Relaxed structures from a DFT study of an adlayer of SiH3 on Si/Ti-terminated C54-TiSi2(131) (axes a < b < c)

They can include metastable forms and reference structures, such as a clean host or a free molecule. Learned potentials proposed many of the starting structures, and made any amorphous part.

A slab (H3Si49Ti24), relaxed in rev-vdW-DF2 with the first 36 atoms held:
76
Lattice="11.2998 0 0 -0.3276 9.7828 0 0 0 25" pbc="T T F"
Ti 2.534 0.134 6.02
Si -0.004 1.211 6
Si 8.731 2.317 6.04
Ti 6.192 3.394 6.02
Si 3.653 4.472 6
Si 1.088 5.578 6.04
Ti 9.849 6.655 6.02
Si 7.311 7.733 6
Si 4.746 8.839 6.04
Si 6.667 0.95 6.575
Si 4.103 2.057 6.615
Ti 1.564 3.134 6.596
Si 10.325 4.211 6.575
Si 7.76 5.317 6.615
Ti 5.221 6.395 6.596
Si 2.682 7.472 6.575
Si 0.117 8.578 6.615
Ti 8.879 9.656 6.596
Si 4.083 0.167 8.302
Si 1.518 1.274 8.342
Ti 10.279 2.351 8.322
Si 7.74 3.428 8.302
Si 5.175 4.535 8.342
Ti 2.636 5.612 8.322
Si 0.098 6.689 8.302
Si 8.832 7.796 8.342
Ti 6.294 8.873 8.322
Si 8.189 1.013 8.918
Ti 5.651 2.09 8.898
Si 3.112 3.168 8.878
Si 0.547 4.274 8.918
Ti 9.308 5.351 8.898
Si 6.769 6.428 8.878
Si 4.204 7.535 8.918
Ti 1.666 8.612 8.898
Si 10.427 9.69 8.878
Si 0.507 2.394 10.62
Si 4.186 5.631 10.609
Si 1.653 6.728 10.602
Si 7.805 8.915 10.607
Si 5.582 0.269 10.694
Ti 3.042 1.327 10.672
Si 9.248 3.53 10.709
Ti 6.705 4.593 10.691
Ti 10.35 7.852 10.677
Ti 9.725 1.039 11.219
Si 7.22 2.147 11.178
Ti 2.093 4.284 11.219
Si 10.884 5.415 11.204
Ti 5.733 7.564 11.223
Si 3.237 8.669 11.185
Si 0.95 0 11.281
Si 4.612 3.247 11.28
Si 8.256 6.535 11.302
Si 0.769 7.716 12.705
Ti 7.101 0.292 12.89
Si 4.633 1.265 12.943
Ti 10.797 3.561 12.907
Ti 3.172 6.763 12.854
Si 2.002 2.452 13.001
Si 8.351 4.594 12.961
Si 5.656 5.718 12.979
Si 9.177 8.982 12.957
Si 11.257 1.125 13.421
Si 8.714 2.137 13.506
Ti 6.207 3.256 13.454
Si 3.628 4.292 13.496
Ti 9.953 6.622 13.534
Si 4.719 8.632 13.52
Si 1.15 5.349 13.567
Si 7.208 7.602 13.552
Ti 2.133 9.695 13.55
Si -0.239 8.815 14.759
H 10.748 7.22 15.169
H 1.347 8.932 15.194
H 10.501 9.341 16.049

A slab (H3Si49Ti24), relaxed in rev-vdW-DF2 with the first 36 atoms held:
76
Lattice="11.2998 0 0 -0.3276 9.7828 0 0 0 25" pbc="T T F"
Ti 2.534 0.134 6.02
Si -0.004 1.211 6
Si 8.731 2.317 6.04
Ti 6.192 3.394 6.02
Si 3.653 4.472 6
Si 1.088 5.578 6.04
Ti 9.849 6.655 6.02
Si 7.311 7.733 6
Si 4.746 8.839 6.04
Si 6.667 0.95 6.575
Si 4.103 2.057 6.615
Ti 1.564 3.134 6.596
Si 10.325 4.211 6.575
Si 7.76 5.317 6.615
Ti 5.221 6.395 6.596
Si 2.682 7.472 6.575
Si 0.117 8.578 6.615
Ti 8.879 9.656 6.596
Si 4.083 0.167 8.302
Si 1.518 1.274 8.342
Ti 10.279 2.351 8.322
Si 7.74 3.428 8.302
Si 5.175 4.535 8.342
Ti 2.636 5.612 8.322
Si 0.098 6.689 8.302
Si 8.832 7.796 8.342
Ti 6.294 8.873 8.322
Si 8.189 1.013 8.918
Ti 5.651 2.09 8.898
Si 3.112 3.168 8.878
Si 0.547 4.274 8.918
Ti 9.308 5.351 8.898
Si 6.769 6.428 8.878
Si 4.204 7.535 8.918
Ti 1.666 8.612 8.898
Si 10.427 9.69 8.878
Si 0.515 2.38 10.618
Si 4.167 5.65 10.618
Si 7.832 8.92 10.618
Si 5.602 0.255 10.682
Ti 3.046 1.328 10.682
Si 9.249 3.523 10.683
Ti 6.696 4.594 10.68
Si 1.615 6.777 10.677
Ti 10.364 7.844 10.663
Si 7.22 2.151 11.182
Ti 2.082 4.298 11.217
Si 10.88 5.415 11.179
Ti 5.744 7.564 11.193
Si 3.247 8.658 11.169
Ti 9.729 1.042 11.277
Si 4.602 3.266 11.276
Si 8.267 6.528 11.257
Si 0.636 9.765 11.312
Ti 7.143 0.279 12.897
Si 4.687 1.293 12.887
Ti 10.783 3.574 12.874
Si 8.312 4.584 12.925
Ti 3.147 6.803 12.886
Si 0.684 7.817 12.932
Si 9.301 8.937 12.944
Si 1.983 2.467 13.012
Si 5.628 5.743 12.958
Ti 9.873 6.524 13.449
Si 11.26 1.139 13.523
Si 8.646 2.196 13.486
Ti 6.189 3.281 13.451
Si 3.615 4.314 13.488
Si 1.112 5.369 13.525
Si 7.258 7.57 13.486
Si 4.776 8.627 13.492
Ti 2.271 9.758 13.478
H 1.852 9.54 15.387
Si 0.729 0.349 15.565
H 10.978 8.991 16.2
H 0.967 1.434 16.567

A slab (H6Si50Ti24), relaxed in rev-vdW-DF2 with the first 36 atoms held:
80
Lattice="11.2998 0 0 -0.3276 9.7828 0 0 0 25" pbc="T T F"
Ti 2.534 0.134 6.02
Si -0.004 1.211 6
Si 8.731 2.317 6.04
Ti 6.192 3.394 6.02
Si 3.653 4.472 6
Si 1.088 5.578 6.04
Ti 9.849 6.655 6.02
Si 7.311 7.733 6
Si 4.746 8.839 6.04
Si 6.667 0.95 6.575
Si 4.103 2.057 6.615
Ti 1.564 3.134 6.596
Si 10.325 4.211 6.575
Si 7.76 5.317 6.615
Ti 5.221 6.395 6.596
Si 2.682 7.472 6.575
Si 0.117 8.578 6.615
Ti 8.879 9.656 6.596
Si 4.083 0.167 8.302
Si 1.518 1.274 8.342
Ti 10.279 2.351 8.322
Si 7.74 3.428 8.302
Si 5.175 4.535 8.342
Ti 2.636 5.612 8.322
Si 0.098 6.689 8.302
Si 8.832 7.796 8.342
Ti 6.294 8.873 8.322
Si 8.189 1.013 8.918
Ti 5.651 2.09 8.898
Si 3.112 3.168 8.878
Si 0.547 4.274 8.918
Ti 9.308 5.351 8.898
Si 6.769 6.428 8.878
Si 4.204 7.535 8.918
Ti 1.666 8.612 8.898
Si 10.427 9.69 8.878
Si 0.523 2.374 10.608
Si 9.285 3.476 10.622
Si 4.164 5.632 10.588
Si 1.633 6.736 10.611
Si 7.797 8.923 10.608
Si 5.568 0.281 10.723
Ti 3.045 1.332 10.681
Ti 6.699 4.594 10.679
Ti 10.348 7.851 10.673
Ti 9.731 1.024 11.224
Si 7.219 2.157 11.204
Ti 2.08 4.285 11.24
Si 10.878 5.412 11.2
Ti 5.723 7.562 11.236
Si 3.224 8.668 11.18
Si 4.604 3.26 11.296
Si 8.248 6.54 11.295
Si 0.628 9.765 11.283
Si 8.417 4.489 12.736
Si 0.728 7.694 12.731
Ti 3.138 6.762 12.846
Ti 7.101 0.308 12.908
Ti 10.817 3.522 12.868
Si 5.53 5.696 12.95
Si 4.649 1.312 12.982
Si 2.019 2.437 13.021
Si 9.189 8.991 12.993
Si -0.037 1.101 13.432
Si 7.194 7.659 13.47
Si 4.673 8.657 13.51
Si 8.763 2.106 13.563
Ti 6.297 3.355 13.553
Si 3.566 4.312 13.564
Si 1.102 5.35 13.579
Ti 9.848 6.55 13.617
Ti 2.118 9.681 13.569
Si 7.417 5.566 14.788
Si -0.245 8.787 14.786
H 7.108 3.961 15.179
H 8.989 5.717 15.206
H 10.733 7.198 15.181
H 1.348 8.909 15.211
H 6.832 6.069 16.075
H 10.505 9.323 16.075

A slab (H6Si50Ti24), relaxed in rev-vdW-DF2 with the first 36 atoms held:
80
Lattice="11.2998 0 0 -0.3276 9.7828 0 0 0 25" pbc="T T F"
Ti 2.534 0.134 6.02
Si -0.004 1.211 6
Si 8.731 2.317 6.04
Ti 6.192 3.394 6.02
Si 3.653 4.472 6
Si 1.088 5.578 6.04
Ti 9.849 6.655 6.02
Si 7.311 7.733 6
Si 4.746 8.839 6.04
Si 6.667 0.95 6.575
Si 4.103 2.057 6.615
Ti 1.564 3.134 6.596
Si 10.325 4.211 6.575
Si 7.76 5.317 6.615
Ti 5.221 6.395 6.596
Si 2.682 7.472 6.575
Si 0.117 8.578 6.615
Ti 8.879 9.656 6.596
Si 4.083 0.167 8.302
Si 1.518 1.274 8.342
Ti 10.279 2.351 8.322
Si 7.74 3.428 8.302
Si 5.175 4.535 8.342
Ti 2.636 5.612 8.322
Si 0.098 6.689 8.302
Si 8.832 7.796 8.342
Ti 6.294 8.873 8.322
Si 8.189 1.013 8.918
Ti 5.651 2.09 8.898
Si 3.112 3.168 8.878
Si 0.547 4.274 8.918
Ti 9.308 5.351 8.898
Si 6.769 6.428 8.878
Si 4.204 7.535 8.918
Ti 1.666 8.612 8.898
Si 10.427 9.69 8.878
Si 0.533 2.372 10.603
Si 9.292 3.463 10.6
Si 4.16 5.653 10.607
Si 7.824 8.91 10.613
Si 5.592 0.264 10.696
Ti 3.048 1.324 10.686
Ti 6.705 4.585 10.663
Si 1.596 6.784 10.693
Ti 10.357 7.847 10.65
Ti 9.73 1.025 11.223
Si 7.219 2.154 11.199
Ti 2.078 4.304 11.25
Si 10.875 5.407 11.18
Si 3.196 8.665 11.197
Si 4.606 3.265 11.28
Si 8.264 6.522 11.279
Ti 5.732 7.564 11.253
Si 0.618 9.766 11.262
Si 8.409 4.453 12.702
Ti 10.811 3.495 12.844
Ti 7.168 0.31 12.891
Ti 3.115 6.779 12.937
Si 0.606 7.822 12.922
Si 4.667 1.356 13.011
Si 1.969 2.445 12.961
Si 5.555 5.711 12.956
Si 9.334 8.973 12.993
Si 7.327 7.642 13.408
Si 4.769 8.748 13.426
Ti 2.51 0.004 13.492
Si 11.264 1.029 13.502
Ti 6.294 3.353 13.536
Si 3.656 4.238 13.487
Si 0.973 5.421 13.474
Ti 9.76 6.439 13.548
Si 8.797 2.099 13.578
Si 7.412 5.553 14.76
H 2.818 6.665 14.864
H 7.088 3.964 15.175
H 8.995 5.674 15.206
Si 3.469 8.069 15.196
H 2.363 9.185 15.381
H 6.836 6.092 16.04
H 3.923 7.9 16.605

A slab (H6Si50Ti24), relaxed in rev-vdW-DF2 with the first 36 atoms held:
80
Lattice="11.2998 0 0 -0.3276 9.7828 0 0 0 25" pbc="T T F"
Ti 2.534 0.134 6.02
Si -0.004 1.211 6
Si 8.731 2.317 6.04
Ti 6.192 3.394 6.02
Si 3.653 4.472 6
Si 1.088 5.578 6.04
Ti 9.849 6.655 6.02
Si 7.311 7.733 6
Si 4.746 8.839 6.04
Si 6.667 0.95 6.575
Si 4.103 2.057 6.615
Ti 1.564 3.134 6.596
Si 10.325 4.211 6.575
Si 7.76 5.317 6.615
Ti 5.221 6.395 6.596
Si 2.682 7.472 6.575
Si 0.117 8.578 6.615
Ti 8.879 9.656 6.596
Si 4.083 0.167 8.302
Si 1.518 1.274 8.342
Ti 10.279 2.351 8.322
Si 7.74 3.428 8.302
Si 5.175 4.535 8.342
Ti 2.636 5.612 8.322
Si 0.098 6.689 8.302
Si 8.832 7.796 8.342
Ti 6.294 8.873 8.322
Si 8.189 1.013 8.918
Ti 5.651 2.09 8.898
Si 3.112 3.168 8.878
Si 0.547 4.274 8.918
Ti 9.308 5.351 8.898
Si 6.769 6.428 8.878
Si 4.204 7.535 8.918
Ti 1.666 8.612 8.898
Si 10.427 9.69 8.878
Ti 3.033 1.331 10.647
Si 0.51 2.4 10.619
Si 4.19 5.632 10.612
Si 1.654 6.726 10.605
Si 7.805 8.907 10.617
Si 5.587 0.259 10.691
Si 9.249 3.521 10.701
Ti 6.709 4.584 10.686
Ti 10.351 7.853 10.67
Ti 9.743 1.035 11.185
Si 7.217 2.132 11.185
Ti 2.095 4.285 11.209
Si 10.883 5.415 11.197
Si 3.229 8.674 11.193
Si 0.95 0 11.274
Si 4.617 3.244 11.268
Si 8.254 6.527 11.302
Ti 5.725 7.552 11.272
Si 0.76 7.72 12.695
Ti 7.072 0.301 12.948
Si 4.557 1.286 12.857
Ti 10.798 3.564 12.903
Ti 3.177 6.763 12.862
Si 2.006 2.463 13.007
Si 8.342 4.57 12.95
Si 5.651 5.668 13.011
Si 9.191 9.02 12.968
Si -0.035 1.129 13.414
Si 8.775 2.103 13.458
Ti 6.223 3.176 13.512
Si 3.595 4.298 13.511
Ti 9.94 6.625 13.528
Si 7.286 7.555 13.492
Si 4.666 8.696 13.53
Si 1.151 5.351 13.571
Ti 2.112 9.708 13.555
Si -0.244 8.815 14.76
H 10.732 7.224 15.166
H 1.344 8.906 15.19
Si 6.183 1.117 15.317
H 6.091 2.717 15.404
H 4.821 0.8 15.884
H 10.495 9.352 16.044
H 7.155 0.916 16.445

A slab (H6Si50Ti24), relaxed in rev-vdW-DF2 with the first 36 atoms held:
80
Lattice="11.2998 0 0 -0.3276 9.7828 0 0 0 25" pbc="T T F"
Ti 2.534 0.134 6.02
Si -0.004 1.211 6
Si 8.731 2.317 6.04
Ti 6.192 3.394 6.02
Si 3.653 4.472 6
Si 1.088 5.578 6.04
Ti 9.849 6.655 6.02
Si 7.311 7.733 6
Si 4.746 8.839 6.04
Si 6.667 0.95 6.575
Si 4.103 2.057 6.615
Ti 1.564 3.134 6.596
Si 10.325 4.211 6.575
Si 7.76 5.317 6.615
Ti 5.221 6.395 6.596
Si 2.682 7.472 6.575
Si 0.117 8.578 6.615
Ti 8.879 9.656 6.596
Si 4.083 0.167 8.302
Si 1.518 1.274 8.342
Ti 10.279 2.351 8.322
Si 7.74 3.428 8.302
Si 5.175 4.535 8.342
Ti 2.636 5.612 8.322
Si 0.098 6.689 8.302
Si 8.832 7.796 8.342
Ti 6.294 8.873 8.322
Si 8.189 1.013 8.918
Ti 5.651 2.09 8.898
Si 3.112 3.168 8.878
Si 0.547 4.274 8.918
Ti 9.308 5.351 8.898
Si 6.769 6.428 8.878
Si 4.204 7.535 8.918
Ti 1.666 8.612 8.898
Si 10.427 9.69 8.878
Si 0.507 2.401 10.617
Si 4.194 5.646 10.6
Si 1.644 6.724 10.595
Si 7.801 8.915 10.624
Si 5.571 0.272 10.711
Ti 3.035 1.338 10.667
Si 9.248 3.517 10.701
Ti 6.703 4.585 10.692
Ti 10.352 7.849 10.675
Ti 9.732 1.038 11.196
Si 7.21 2.127 11.177
Ti 2.093 4.297 11.214
Si 10.885 5.405 11.191
Si 8.295 6.489 11.216
Si 3.217 8.668 11.159
Si 0.94 0.01 11.275
Si 4.607 3.255 11.255
Ti 5.742 7.57 11.325
Si 0.765 7.729 12.69
Ti 3.16 6.741 12.841
Ti 10.793 3.566 12.902
Ti 7.066 0.294 12.976
Si 4.561 1.358 12.979
Si 1.98 2.477 12.997
Si 8.338 4.623 12.982
Si 5.651 5.675 12.99
Si 9.186 8.988 12.951
Si 11.241 1.129 13.42
Si 8.735 2.154 13.442
Ti 6.213 3.254 13.448
Si 4.512 8.748 13.394
Si 3.614 4.29 13.509
Ti 9.963 6.614 13.511
Ti 2.086 9.726 13.541
Si 1.147 5.348 13.562
Si 7.375 7.459 13.579
Si -0.241 8.809 14.752
H 6.85 0.473 14.927
H 10.746 7.218 15.159
H 1.354 8.934 15.179
Si 6.828 8.785 15.426
H 10.518 9.337 16.048
H 5.633 8.431 16.253
H 8.002 8.989 16.331

A slab (H9Si51Ti24), relaxed in rev-vdW-DF2 with the first 36 atoms held:
84
Lattice="11.2998 0 0 -0.3276 9.7828 0 0 0 25" pbc="T T F"
Ti 2.534 0.134 6.02
Si -0.004 1.211 6
Si 8.731 2.317 6.04
Ti 6.192 3.394 6.02
Si 3.653 4.472 6
Si 1.088 5.578 6.04
Ti 9.849 6.655 6.02
Si 7.311 7.733 6
Si 4.746 8.839 6.04
Si 6.667 0.95 6.575
Si 4.103 2.057 6.615
Ti 1.564 3.134 6.596
Si 10.325 4.211 6.575
Si 7.76 5.317 6.615
Ti 5.221 6.395 6.596
Si 2.682 7.472 6.575
Si 0.117 8.578 6.615
Ti 8.879 9.656 6.596
Si 4.083 0.167 8.302
Si 1.518 1.274 8.342
Ti 10.279 2.351 8.322
Si 7.74 3.428 8.302
Si 5.175 4.535 8.342
Ti 2.636 5.612 8.322
Si 0.098 6.689 8.302
Si 8.832 7.796 8.342
Ti 6.294 8.873 8.322
Si 8.189 1.013 8.918
Ti 5.651 2.09 8.898
Si 3.112 3.168 8.878
Si 0.547 4.274 8.918
Ti 9.308 5.351 8.898
Si 6.769 6.428 8.878
Si 4.204 7.535 8.918
Ti 1.666 8.612 8.898
Si 10.427 9.69 8.878
Si 5.61 0.21 10.623
Si 0.482 2.404 10.607
Si 4.183 5.65 10.598
Si 1.631 6.733 10.614
Si 7.817 8.894 10.609
Ti 3.031 1.336 10.664
Si 9.227 3.528 10.711
Ti 6.699 4.588 10.68
Ti 10.357 7.85 10.679
Ti 9.712 1.039 11.224
Si 7.2 2.129 11.179
Ti 2.085 4.295 11.219
Si 10.88 5.404 11.192
Si 8.298 6.475 11.21
Si 3.222 8.671 11.178
Si 0.928 0.025 11.292
Si 4.603 3.261 11.258
Ti 5.752 7.546 11.325
Si 4.676 1.239 12.719
Si 0.772 7.759 12.723
Ti 3.151 6.756 12.849
Ti 7.085 0.232 12.934
Ti 10.749 3.565 12.902
Si 9.194 8.955 12.944
Si 1.857 2.488 12.99
Si 8.29 4.602 13.002
Si 5.665 5.661 13.029
Si 3.595 4.362 13.444
Si 4.564 8.693 13.448
Si 11.169 1.14 13.474
Si 8.663 2.16 13.455
Ti 9.966 6.603 13.528
Ti 2.507 0.051 13.61
Ti 6.096 3.171 13.57
Si 1.113 5.357 13.558
Si 7.377 7.423 13.596
Si 3.726 2.281 14.797
Si -0.219 8.818 14.779
H 6.927 0.455 14.883
H 3.407 0.687 15.18
H 5.311 2.437 15.238
H 10.768 7.218 15.167
H 1.361 8.967 15.188
Si 6.863 8.782 15.427
H 3.165 2.812 16.084
H 10.519 9.324 16.075
H 5.676 8.487 16.288
H 8.063 8.968 16.302

A slab (H9Si51Ti24), relaxed in rev-vdW-DF2 with the first 36 atoms held:
84
Lattice="11.2998 0 0 -0.3276 9.7828 0 0 0 25" pbc="T T F"
Ti 2.534 0.134 6.02
Si -0.004 1.211 6
Si 8.731 2.317 6.04
Ti 6.192 3.394 6.02
Si 3.653 4.472 6
Si 1.088 5.578 6.04
Ti 9.849 6.655 6.02
Si 7.311 7.733 6
Si 4.746 8.839 6.04
Si 6.667 0.95 6.575
Si 4.103 2.057 6.615
Ti 1.564 3.134 6.596
Si 10.325 4.211 6.575
Si 7.76 5.317 6.615
Ti 5.221 6.395 6.596
Si 2.682 7.472 6.575
Si 0.117 8.578 6.615
Ti 8.879 9.656 6.596
Si 4.083 0.167 8.302
Si 1.518 1.274 8.342
Ti 10.279 2.351 8.322
Si 7.74 3.428 8.302
Si 5.175 4.535 8.342
Ti 2.636 5.612 8.322
Si 0.098 6.689 8.302
Si 8.832 7.796 8.342
Ti 6.294 8.873 8.322
Si 8.189 1.013 8.918
Ti 5.651 2.09 8.898
Si 3.112 3.168 8.878
Si 0.547 4.274 8.918
Ti 9.308 5.351 8.898
Si 6.769 6.428 8.878
Si 4.204 7.535 8.918
Ti 1.666 8.612 8.898
Si 10.427 9.69 8.878
Si 5.607 0.227 10.635
Si 0.501 2.379 10.592
Si 9.264 3.488 10.635
Si 4.158 5.64 10.592
Si 1.622 6.749 10.635
Si 7.816 8.9 10.592
Ti 3.041 1.334 10.68
Ti 6.698 4.595 10.68
Ti 10.355 7.856 10.68
Ti 9.716 1.026 11.242
Si 7.212 2.152 11.198
Ti 2.073 4.286 11.242
Si 10.869 5.413 11.198
Ti 5.731 7.547 11.242
Si 3.227 8.674 11.198
Si 0.943 0.001 11.29
Si 4.6 3.262 11.29
Si 8.257 6.523 11.29
Si 4.721 1.204 12.758
Si 8.378 4.465 12.758
Si 0.735 7.726 12.758
Ti 7.12 0.263 12.864
Ti 10.777 3.524 12.864
Ti 3.135 6.785 12.864
Si 1.882 2.443 12.989
Si 5.54 5.704 12.989
Si 9.197 8.965 12.989
Si 11.185 1.114 13.486
Si 3.543 4.375 13.486
Si 7.201 7.635 13.486
Ti 2.529 0.016 13.643
Si 8.707 2.103 13.573
Ti 6.186 3.277 13.643
Si 1.065 5.364 13.573
Ti 9.844 6.538 13.643
Si 4.722 8.624 13.573
Si 3.754 2.284 14.819
Si 7.411 5.545 14.819
Si -0.231 8.806 14.819
H 3.444 0.682 15.196
H 5.332 2.438 15.235
H 7.102 3.943 15.196
H 8.989 5.698 15.235
H 10.76 7.204 15.196
H 1.347 8.96 15.235
H 3.174 2.798 16.104
H 6.83 6.059 16.103
H 10.489 9.32 16.104

A slab (H9Si51Ti24), relaxed in rev-vdW-DF2 with the first 36 atoms held:
84
Lattice="11.2998 0 0 -0.3276 9.7828 0 0 0 25" pbc="T T F"
Ti 2.534 0.134 6.02
Si -0.004 1.211 6
Si 8.731 2.317 6.04
Ti 6.192 3.394 6.02
Si 3.653 4.472 6
Si 1.088 5.578 6.04
Ti 9.849 6.655 6.02
Si 7.311 7.733 6
Si 4.746 8.839 6.04
Si 6.667 0.95 6.575
Si 4.103 2.057 6.615
Ti 1.564 3.134 6.596
Si 10.325 4.211 6.575
Si 7.76 5.317 6.615
Ti 5.221 6.395 6.596
Si 2.682 7.472 6.575
Si 0.117 8.578 6.615
Ti 8.879 9.656 6.596
Si 4.083 0.167 8.302
Si 1.518 1.274 8.342
Ti 10.279 2.351 8.322
Si 7.74 3.428 8.302
Si 5.175 4.535 8.342
Ti 2.636 5.612 8.322
Si 0.098 6.689 8.302
Si 8.832 7.796 8.342
Ti 6.294 8.873 8.322
Si 8.189 1.013 8.918
Ti 5.651 2.09 8.898
Si 3.112 3.168 8.878
Si 0.547 4.274 8.918
Ti 9.308 5.351 8.898
Si 6.769 6.428 8.878
Si 4.204 7.535 8.918
Ti 1.666 8.612 8.898
Si 10.427 9.69 8.878
Si 5.615 0.212 10.618
Si 0.507 2.372 10.586
Si 9.275 3.469 10.608
Si 4.15 5.658 10.603
Si 7.834 8.891 10.609
Ti 3.042 1.328 10.674
Ti 6.7 4.583 10.66
Si 1.583 6.796 10.714
Ti 10.361 7.858 10.662
Ti 9.718 1.023 11.239
Si 7.219 2.143 11.19
Ti 2.064 4.3 11.244
Si 10.863 5.41 11.176
Si 3.196 8.68 11.239
Si 0.941 0.002 11.289
Si 4.594 3.273 11.274
Si 8.269 6.503 11.278
Ti 5.73 7.551 11.265
Si 4.748 1.229 12.73
Si 8.369 4.429 12.722
Ti 10.769 3.495 12.837
Ti 7.17 0.262 12.86
Ti 3.126 6.791 12.948
Si 0.614 7.856 12.936
Si 1.846 2.45 12.954
Si 5.571 5.705 12.99
Si 9.352 8.977 13.052
Si 3.581 4.349 13.395
Si 7.338 7.617 13.41
Si 0.943 5.436 13.471
Ti 2.596 0.119 13.611
Si 11.2 1.056 13.606
Si 8.752 2.078 13.58
Ti 6.196 3.274 13.611
Ti 9.746 6.426 13.562
Si 4.824 8.681 13.562
Si 3.793 2.389 14.792
Si 7.413 5.524 14.78
H 2.809 6.647 14.862
H 3.549 0.777 15.122
H 5.367 2.484 15.215
H 7.101 3.937 15.173
H 9.002 5.658 15.221
Si 3.241 8.127 15.199
H 1.84 8.918 15.241
H 3.228 2.851 16.106
H 6.842 6.064 16.061
H 3.662 8.063 16.624

A slab (H9Si51Ti24), relaxed in rev-vdW-DF2 with the first 36 atoms held:
84
Lattice="11.2998 0 0 -0.3276 9.7828 0 0 0 25" pbc="T T F"
Ti 2.534 0.134 6.02
Si -0.004 1.211 6
Si 8.731 2.317 6.04
Ti 6.192 3.394 6.02
Si 3.653 4.472 6
Si 1.088 5.578 6.04
Ti 9.849 6.655 6.02
Si 7.311 7.733 6
Si 4.746 8.839 6.04
Si 6.667 0.95 6.575
Si 4.103 2.057 6.615
Ti 1.564 3.134 6.596
Si 10.325 4.211 6.575
Si 7.76 5.317 6.615
Ti 5.221 6.395 6.596
Si 2.682 7.472 6.575
Si 0.117 8.578 6.615
Ti 8.879 9.656 6.596
Si 4.083 0.167 8.302
Si 1.518 1.274 8.342
Ti 10.279 2.351 8.322
Si 7.74 3.428 8.302
Si 5.175 4.535 8.342
Ti 2.636 5.612 8.322
Si 0.098 6.689 8.302
Si 8.832 7.796 8.342
Ti 6.294 8.873 8.322
Si 8.189 1.013 8.918
Ti 5.651 2.09 8.898
Si 3.112 3.168 8.878
Si 0.547 4.274 8.918
Ti 9.308 5.351 8.898
Si 6.769 6.428 8.878
Si 4.204 7.535 8.918
Ti 1.666 8.612 8.898
Si 10.427 9.69 8.878
Si 0.526 2.38 10.606
Si 9.284 3.466 10.61
Si 4.178 5.645 10.591
Si 1.627 6.732 10.596
Si 7.785 8.926 10.624
Si 5.554 0.29 10.74
Ti 3.044 1.337 10.681
Ti 6.698 4.58 10.68
Ti 10.352 7.844 10.652
Ti 9.739 1.027 11.215
Si 7.212 2.136 11.214
Ti 2.084 4.298 11.233
Si 10.873 5.413 11.194
Si 3.178 8.672 11.16
Si 4.601 3.265 11.281
Si 8.251 6.532 11.272
Ti 5.696 7.593 11.339
Si 0.61 9.773 11.271
Si 8.421 4.49 12.72
Si 0.727 7.692 12.714
Ti 3.142 6.767 12.838
Ti 10.825 3.527 12.857
Ti 7.124 0.288 12.986
Si 4.615 1.326 12.989
Si 2.016 2.456 13.007
Si 5.53 5.666 12.968
Si 9.248 8.998 12.978
Si -0.024 1.116 13.434
Si 7.336 7.574 13.373
Si 8.788 2.135 13.512
Ti 2.075 9.711 13.529
Ti 6.3 3.357 13.557
Si 3.543 4.314 13.573
Si 1.106 5.357 13.584
Ti 9.852 6.544 13.61
Si 4.556 8.735 13.609
Si 7.454 5.53 14.786
Si -0.23 8.785 14.778
H 7.358 0.438 14.941
H 7.145 3.921 15.182
H 9.024 5.678 15.208
H 10.761 7.195 15.17
H 1.364 8.895 15.192
Si 5.843 9.342 15.479
H 6.863 6.037 16.068
H 10.507 9.325 16.061
H 5.391 0.531 16.314
H 6.49 8.336 16.371

A slab (H12Si52Ti24), relaxed in rev-vdW-DF2 with the first 36 atoms held:
88
Lattice="11.2998 0 0 -0.3276 9.7828 0 0 0 25" pbc="T T F"
Ti 2.534 0.134 6.02
Si -0.004 1.211 6
Si 8.731 2.317 6.04
Ti 6.192 3.394 6.02
Si 3.653 4.472 6
Si 1.088 5.578 6.04
Ti 9.849 6.655 6.02
Si 7.311 7.733 6
Si 4.746 8.839 6.04
Si 6.667 0.95 6.575
Si 4.103 2.057 6.615
Ti 1.564 3.134 6.596
Si 10.325 4.211 6.575
Si 7.76 5.317 6.615
Ti 5.221 6.395 6.596
Si 2.682 7.472 6.575
Si 0.117 8.578 6.615
Ti 8.879 9.656 6.596
Si 4.083 0.167 8.302
Si 1.518 1.274 8.342
Ti 10.279 2.351 8.322
Si 7.74 3.428 8.302
Si 5.175 4.535 8.342
Ti 2.636 5.612 8.322
Si 0.098 6.689 8.302
Si 8.832 7.796 8.342
Ti 6.294 8.873 8.322
Si 8.189 1.013 8.918
Ti 5.651 2.09 8.898
Si 3.112 3.168 8.878
Si 0.547 4.274 8.918
Ti 9.308 5.351 8.898
Si 6.769 6.428 8.878
Si 4.204 7.535 8.918
Ti 1.666 8.612 8.898
Si 10.427 9.69 8.878
Si 5.603 0.205 10.607
Ti 3.033 1.328 10.643
Si 0.469 2.406 10.62
Si 4.184 5.655 10.596
Si 1.631 6.724 10.602
Si 7.833 8.907 10.61
Si 9.216 3.539 10.725
Ti 6.697 4.591 10.681
Ti 10.357 7.835 10.68
Si 7.156 2.135 11.169
Si 4.587 3.267 11.246
Ti 2.092 4.298 11.211
Si 10.876 5.384 11.204
Si 8.294 6.48 11.197
Si 3.217 8.672 11.176
Si 0.926 0.019 11.274
Ti 9.68 1.075 11.336
Ti 5.757 7.556 11.314
Si 4.676 1.234 12.702
Si 0.776 7.756 12.71
Ti 3.16 6.762 12.84
Ti 7.089 0.227 12.913
Si 1.91 2.494 12.977
Ti 10.774 3.55 12.978
Si 8.257 4.607 13.001
Si 5.664 5.681 13.016
Si 9.196 8.923 12.96
Si 0.007 1.058 13.382
Si 3.611 4.373 13.439
Ti 6.056 3.194 13.534
Si 1.14 5.384 13.52
Ti 9.97 6.603 13.527
Si 4.58 8.693 13.451
Ti 2.513 0.042 13.6
Si 8.549 2.225 13.572
Si 7.368 7.415 13.608
H 6.968 0.478 14.85
Si 3.738 2.276 14.788
Si -0.187 8.785 14.781
H 10.962 3.696 14.95
H 3.429 0.682 15.166
H 5.322 2.42 15.219
H 10.801 7.181 15.169
H 1.39 8.924 15.185
Si 6.861 8.803 15.418
Si 9.77 2.824 15.482
H 3.165 2.812 16.069
H 10.546 9.299 16.07
H 8.99 3.807 16.304
H 5.676 8.562 16.298
H 8.07 8.987 16.286
H 10.407 1.819 16.384
